Relaxed crystal structures

MgBe2S3 (Cc), relaxed in r2SCAN:
{"group": "Cc", "cell": {"a": 6.264, "b": 10.977, "c": 6.203, "beta": 108.31}, "sites": [["Mg", "4a", 0, 0.0883, 0], ["Be", "4a", 0.0028, 0.4168, 0.994], ["Be", "4a", 0.4956, 0.243, 0.9931], ["S", "4a", 0.3538, 0.3978, 0.0944], ["S", "4a", 0.3583, 0.2302, 0.627], ["S", "4a", 0.4072, 0.0803, 0.1303]]}

MgBe2F6 (C2), relaxed in r2SCAN:
{"group": "C2", "cell": {"a": 9.306, "b": 4.567, "c": 5.404, "beta": 88.29}, "sites": [["Mg", "2a", 0, 0.47, 0], ["Be", "4c", 0.2627, 0.3148, 0.3446], ["F", "4c", 0.1398, 0.2592, 0.1661], ["F", "4c", 0.0934, 0.7156, 0.7698], ["F", "4c", 0.269, 0.6488, 0.4063]]}

MgBeF4 (I41/amd), relaxed in r2SCAN:
{"group": "I4_1/amd", "origin": 2, "cell": {"a": 6.299, "c": 5.818}, "sites": [["Mg", "4a", 0, 0.75, 0.125], ["Be", "4b", 0, 0.25, 0.375], ["F", "16h", 0, 0.0602, 0.2056]]}

MgBe2F6 (C2), relaxed in HSEsol:
{"group": "C2", "cell": {"a": 9.396, "b": 4.657, "c": 5.5, "beta": 88.15}, "sites": [["Mg", "2a", 0, 0.47, 0], ["Be", "4c", 0.2568, 0.2957, 0.3448], ["F", "4c", 0.1308, 0.2637, 0.1774], ["F", "4c", 0.1055, 0.7003, 0.7847], ["F", "4c", 0.2699, 0.6161, 0.4202]]}

MgBeF4 (I41/a), relaxed in r2SCAN:
{"group": "I4_1/a", "origin": 2, "cell": {"a": 4.537, "c": 10.513}, "sites": [["Mg", "4b", 0, 0.25, 0.625], ["Be", "4a", 0, 0.25, 0.125], ["F", "16f", 0.1634, -0.0071, 0.1965]]}

MgBe2F6 (C2/c), relaxed in r2SCAN:
{"group": "I2/a", "cell": {"a": 9.29, "b": 4.502, "c": 10.672, "beta": 89.92}, "sites": [["Mg", "4e", 0.25, 0.9872, 0], ["Be", "8f", 0.0089, 0.3288, 0.1713], ["F", "8f", 0.99, 0.1692, 0.3013], ["F", "8f", 0.1517, 0.2343, 0.1119], ["F", "8f", 0.8822, 0.2495, 0.0859]]}

MgBeF4 (Ia-3d), relaxed in r2SCAN:
{"group": "Ia-3d", "cell": {"a": 11.115}, "sites": [["Mg", "24c", 0.125, 0, 0.25], ["Be", "24d", 0.375, 0, 0.25], ["F", "96h", 0.0345, 0.0611, 0.6625]]}

MgBe2Cl6 (Fdd2), relaxed in r2SCAN:
{"group": "Fdd2", "cell": {"a": 11.271, "b": 22.756, "c": 7.002}, "sites": [["Mg", "8a", 0, 0, 0], ["Be", "16b", 0.1081, 0.1392, 0.013], ["Cl", "16b", 0.0393, 0.0815, 0.2009], ["Cl", "16b", 0.1746, -0.0266, -0.1647], ["Cl", "16b", 0.0402, 0.122, -0.2549]]}

MgBe2F6 (P43212), relaxed in r2SCAN:
{"group": "P4_32_12", "cell": {"a": 7.802, "c": 8.075}, "sites": [["Mg", "4a", 0.4129, 0.4129, 0], ["Be", "8b", 0.3338, 0.1043, 0.2859], ["F", "8b", 0.4316, 0.1154, 0.4523], ["F", "8b", 0.1403, 0.1072, 0.3162], ["F", "8b", 0.3854, 0.2551, 0.1715]]}

Mg3HgBe4F16 (P-4), relaxed in r2SCAN:
{"group": "P-4", "cell": {"a": 4.606, "c": 10.843}, "sites": [["Hg", "1a", 0, 0, 0], ["Mg", "1d", 0.5, 0.5, 0.5], ["Mg", "2g", 0, 0.5, 0.739], ["Be", "1b", 0, 0, 0.5], ["Be", "1c", 0.5, 0.5, 0], ["Be", "2g", 0, 0.5, 0.2628], ["F", "4h", 0.1621, 0.7435, 0.5684], ["F", "4h", 0.6291, 0.2562, 0.0822], ["F", "4h", 0.8402, 0.7538, 0.1945], ["F", "4h", 0.2595, 0.6632, 0.3295]]}

Mg3Hg2Be5F20 (I41/a), relaxed in r2SCAN:
{"group": "I4_1/a", "origin": 1, "cell": {"a": 4.656, "c": 54.959}, "sites": [["Mg", "4a", 0, 0, 0], ["Mg", "8e", 0.5, 0.5, 0.1016], ["Hg", "8e", 0, 0.5, 0.0509], ["Be", "4b", 0.5, 0.5, 0], ["Be", "8e", 0.5, 0, 0.0511], ["Be", "8e", 0, 0, 0.102], ["F", "16f", 0.2449, 0.3378, 0.0129], ["F", "16f", 0.628, 0.7551, 0.067], ["F", "16f", 0.2562, 0.871, 0.035], ["F", "16f", 0.2588, 0.1625, 0.1151], ["F", "16f", 0.1583, 0.7473, 0.0886]]}
